Relaxed surfaces of PtSbTe (P213)

Miller indices refer to the conventional cell with roughly a = 6.6 Å. A slab's termination, or an adsorbate's site, needn't be the most stable one. Unless it was free, the lattice is the bulk crystal's, which may come from another functional.

A (100) slab with O added as an adsorbate (OPt8Sb8Te8), relaxed in RPBE with the first 12 atoms held:
25
Lattice="6.691 0 0 0 6.691 0 0 0 26.0189" pbc="T T F"
Te 2.4 2.333 5.903
Sb 0.926 5.603 5.881
Pt 0.029 3.275 6.897
Pt 3.225 6.563 6.922
Te 5.861 0.722 7.42
Sb 4.158 4.092 7.439
Sb 2.472 0.976 9.275
Te 0.881 4.347 9.288
Pt 3.377 3.444 10.061
Pt 0.03 0.167 10.167
Sb 5.863 2.641 10.899
Te 4.183 5.984 10.946
Te 2.505 2.639 12.555
Sb 0.805 5.982 12.626
Pt 3.299 0.107 13.437
Pt 6.641 3.49 13.363
Te 5.8 0.99 14.257
Sb 4.18 4.339 14.26
Sb 2.581 0.789 16.02
Te 0.871 4.084 15.983
Pt 3.341 3.336 16.633
Pt 0.109 6.623 16.63
Te 4.327 5.799 17.584
Sb 6.588 2.151 18.024
O 4.672 2.577 18.003

A (100) slab with O added as an adsorbate (OPt8Sb8Te8), relaxed in RPBE with the first 12 atoms held:
25
Lattice="6.691 0 0 0 6.691 0 0 0 26.0189" pbc="T T F"
Te 2.4 2.333 5.903
Sb 0.926 5.603 5.881
Pt 0.029 3.275 6.897
Pt 3.225 6.563 6.922
Te 5.861 0.722 7.42
Sb 4.158 4.092 7.439
Sb 2.472 0.976 9.275
Te 0.881 4.347 9.288
Pt 3.377 3.444 10.061
Pt 0.03 0.167 10.167
Sb 5.863 2.641 10.899
Te 4.183 5.984 10.946
Te 2.525 2.653 12.568
Sb 0.844 6.014 12.623
Pt 6.69 3.541 13.329
Pt 3.336 0.098 13.5
Te 5.812 1.026 14.238
Sb 4.254 4.335 14.227
Sb 2.456 0.91 16.037
Te 0.903 4.104 16.087
Pt 3.572 3.287 16.585
Pt 6.664 6.627 16.614
Sb 5.859 2.281 17.64
O 3.206 0.03 17.717
Te 4.675 5.4 17.893
